Relaxed crystal structures

MgAl6O10 (Cm), relaxed in r2SCAN0:
{"group": "Cm", "cell": {"a": 9.709, "b": 5.63, "c": 22.973, "beta": 98.42}, "sites": [["Mg", "2a", 0.0014, 0, 0], ["Mg", "2a", 0.0564, 0, 0.1551], ["Mg", "2a", 0.4064, 0, 0.2055], ["Mg", "2a", 0.6505, 0, 0.9486], ["Al", "2a", 0.1206, 0, 0.8731], ["Al", "2a", 0.1466, 0, 0.3891], ["Al", "2a", 0.1931, 0, 0.6062], ["Al", "2a", 0.2477, 0, 0.7504], ["Al", "2a", 0.3262, 0, 0.9753], ["Al", "2a", 0.4646, 0, 0.3613], ["Al", "2a", 0.5106, 0, 0.5779], ["Al", "2a", 0.5286, 0, 0.078], ["Al", "2a", 0.6004, 0, 0.807], ["Al", "2a", 0.7313, 0, 0.1799], ["Al", "2a", 0.7263, 0, 0.6831], ["Al", "2a", 0.8044, 0, 0.4115], ["Al", "2a", 0.8565, 0, 0.5556], ["Al", "2a", 0.9333, 0, 0.2833], ["Al", "4b", 0.0799, 0.2503, 0.4839], ["Al", "4b", 0.184, 0.2521, 0.283], ["Al", "4b", 0.2791, 0.2495, 0.078], ["Al", "4b", 0.3752, 0.2546, 0.8732], ["Al", "4b", 0.4725, 0.2554, 0.684], ["O", "2a", 0.0707, 0, 0.7209], ["O", "2a", 0.0879, 0, 0.2427], ["O", "2a", 0.1643, 0, 0.5292], ["O", "2a", 0.196, 0, 0.0321], ["O", "2a", 0.2767, 0, 0.3325], ["O", "2a", 0.2749, 0, 0.8283], ["O", "2a", 0.3775, 0, 0.1224], ["O", "2a", 0.3816, 0, 0.6305], ["O", "2a", 0.4546, 0, 0.9239], ["O", "2a", 0.4941, 0, 0.4363], ["O", "2a", 0.5706, 0, 0.7254], ["O", "2a", 0.6024, 0, 0.2367], ["O", "2a", 0.6694, 0, 0.531], ["O", "2a", 0.6814, 0, 0.0366], ["O", "2a", 0.7765, 0, 0.8329], ["O", "2a", 0.7835, 0, 0.3304], ["O", "2a", 0.8621, 0, 0.1288], ["O", "2a", 0.8741, 0, 0.6346], ["O", "2a", 0.972, 0, 0.9168], ["O", "2a", 0.9912, 0, 0.4321], ["O", "4b", 0.0262, 0.2494, 0.8327], ["O", "4b", 0.0376, 0.2356, 0.3307], ["O", "4b", 0.1153, 0.2721, 0.6316], ["O", "4b", 0.1391, 0.2777, 0.1289], ["O", "4b", 0.216, 0.2503, 0.4305], ["O", "4b", 0.2349, 0.219, 0.9241], ["O", "4b", 0.3254, 0.2776, 0.2368], ["O", "4b", 0.3197, 0.2501, 0.7207], ["O", "4b", 0.4213, 0.2247, 0.032], ["O", "4b", 0.441, 0.25, 0.5325]]}

Sr2Al6O11 (Pnnm), relaxed in r2SCAN0:
{"group": "Pnnm", "cell": {"a": 4.853, "b": 21.835, "c": 8.353}, "sites": [["Sr", "4g", 0.0388, 0.1544, 0], ["Sr", "4g", 0.3814, 0.6385, 0], ["Al", "2a", 0, 0, 0], ["Al", "2c", 0, 0.5, 0], ["Al", "4e", 0, 0, 0.3331], ["Al", "8h", 0.0085, 0.4257, 0.3209], ["Al", "8h", 0.1189, 0.286, 0.2053], ["O", "4g", 0.0621, 0.2966, 0], ["O", "4g", 0.3293, 0.4552, 0], ["O", "4g", 0.3271, 0.0557, 0], ["O", "8h", 0.0026, 0.6535, 0.3182], ["O", "8h", 0.0249, 0.7841, 0.2628], ["O", "8h", 0.1505, 0.9515, 0.163], ["O", "8h", 0.1772, 0.548, 0.1584]]}

ZnAl10O16 (R3m), relaxed in r2SCAN0:
{"group": "R3m", "cell": {"a": 5.62, "c": 26.954}, "sites": [["Zn", "3a", 0, 0, 0.0003], ["Al", "3a", 0, 0, 0.1187], ["Al", "3a", 0, 0, 0.3119], ["Al", "3a", 0, 0, 0.5001], ["Al", "3a", 0, 0, 0.6213], ["Al", "9b", 0.1616, 0.8384, 0.8896], ["Al", "9b", 0.1685, 0.8315, 0.3968], ["O", "3a", 0, 0, 0.1875], ["O", "3a", 0, 0, 0.4345], ["O", "3a", 0, 0, 0.6878], ["O", "3a", 0, 0, 0.9274], ["O", "9b", 0.1542, 0.8458, 0.2677], ["O", "9b", 0.1652, 0.8348, 0.7629], ["O", "9b", 0.1659, 0.8341, 0.5239], ["O", "9b", 0.1876, 0.8124, 0.0218]]}

MgMoO4 (C2/m), relaxed in r2SCAN0:
{"group": "C2/m", "cell": {"a": 10.228, "b": 9.218, "c": 6.995, "beta": 107.12}, "sites": [["Mg", "4g", 0, 0.1793, 0], ["Mg", "4i", 0.2009, 0, 0.3579], ["Mo", "4h", 0, 0.25, 0.5], ["Mo", "4i", 0.27, 0, 0.9049], ["O", "4i", 0.1413, 0, 0.0389], ["O", "4i", 0.1999, 0, 0.6462], ["O", "8j", 0.0413, 0.153, 0.3044], ["O", "8j", 0.1344, 0.3449, 0.0289], ["O", "8j", 0.1412, 0.3554, 0.6075]]}

ZnAl10O16 (R3m), relaxed in r2SCAN:
{"group": "R3m", "cell": {"a": 5.656, "c": 27.117}, "sites": [["Zn", "3a", 0, 0, 0.0003], ["Al", "3a", 0, 0, 0.1186], ["Al", "3a", 0, 0, 0.3119], ["Al", "3a", 0, 0, 0.5002], ["Al", "3a", 0, 0, 0.6214], ["Al", "9b", 0.1615, 0.8385, 0.8896], ["Al", "9b", 0.1686, 0.8314, 0.3969], ["O", "3a", 0, 0, 0.1875], ["O", "3a", 0, 0, 0.4345], ["O", "3a", 0, 0, 0.6879], ["O", "3a", 0, 0, 0.9274], ["O", "9b", 0.1542, 0.8458, 0.2677], ["O", "9b", 0.165, 0.835, 0.763], ["O", "9b", 0.166, 0.834, 0.5238], ["O", "9b", 0.1875, 0.8125, 0.0218]]}

MgMoO4 (C2/m), relaxed in r2SCAN:
{"group": "C2/m", "cell": {"a": 10.289, "b": 9.276, "c": 7.042, "beta": 107.12}, "sites": [["Mg", "4g", 0, 0.1792, 0], ["Mg", "4i", 0.201, 0, 0.3578], ["Mo", "4h", 0, 0.2496, 0.5], ["Mo", "4i", 0.2698, 0, 0.905], ["O", "4i", 0.1407, 0, 0.0392], ["O", "4i", 0.1995, 0, 0.6453], ["O", "8j", 0.0417, 0.1527, 0.3037], ["O", "8j", 0.1343, 0.3441, 0.0282], ["O", "8j", 0.1419, 0.3555, 0.6084]]}

Mg2CdO3 (P-3m1), relaxed in r2SCAN0:
{"group": "P-3m1", "cell": {"a": 3.06, "c": 7.643}, "sites": [["Mg", "2d", "1/3", "2/3", 0.344], ["Cd", "1a", 0, 0, 0], ["O", "1b", 0, 0, 0.5], ["O", "2d", "1/3", "2/3", 0.8066]]}

AlTa2O6 (P42/mnm), relaxed in r2SCAN0:
{"group": "P4_2/mnm", "cell": {"a": 4.608, "c": 8.925}, "sites": [["Al", "2a", 0, 0, 0], ["Ta", "4e", 0, 0, 0.3396], ["O", "4f", 0.2856, 0.2856, 0], ["O", "8j", 0.3054, 0.3054, 0.3396]]}

AlTa2O6 (Cmmm), relaxed in r2SCAN0:
{"group": "Cmmm", "cell": {"a": 6.551, "b": 6.526, "c": 8.89}, "sites": [["Al", "2a", 0, 0, 0], ["Al", "2c", 0.5, 0, 0.5], ["Ta", "4k", 0, 0, 0.3486], ["Ta", "4l", 0, 0.5, 0.1693], ["O", "4g", 0.3013, 0, 0], ["O", "4j", 0, 0.227, 0.5], ["O", "8o", 0.3048, 0, 0.3372], ["O", "8n", 0, 0.1961, 0.1588]]}

AlTa2O6 (Cmmm), relaxed in r2SCAN:
{"group": "Cmmm", "cell": {"a": 6.583, "b": 6.557, "c": 8.94}, "sites": [["Al", "2a", 0, 0, 0], ["Al", "2c", 0.5, 0, 0.5], ["Ta", "4k", 0, 0, 0.3471], ["Ta", "4l", 0, 0.5, 0.1688], ["O", "4g", 0.2999, 0, 0], ["O", "4j", 0, 0.2258, 0.5], ["O", "8o", 0.3045, 0, 0.3375], ["O", "8n", 0, 0.1956, 0.1586]]}

Mg2CdO3 (Immm), relaxed in r2SCAN0:
{"group": "Immm", "cell": {"a": 3.062, "b": 9.315, "c": 4.41}, "sites": [["Cd", "2a", 0, 0, 0], ["Mg", "4g", 0, 0.3312, 0], ["O", "2c", 0.5, 0.5, 0], ["O", "4h", 0, 0.3153, 0.5]]}
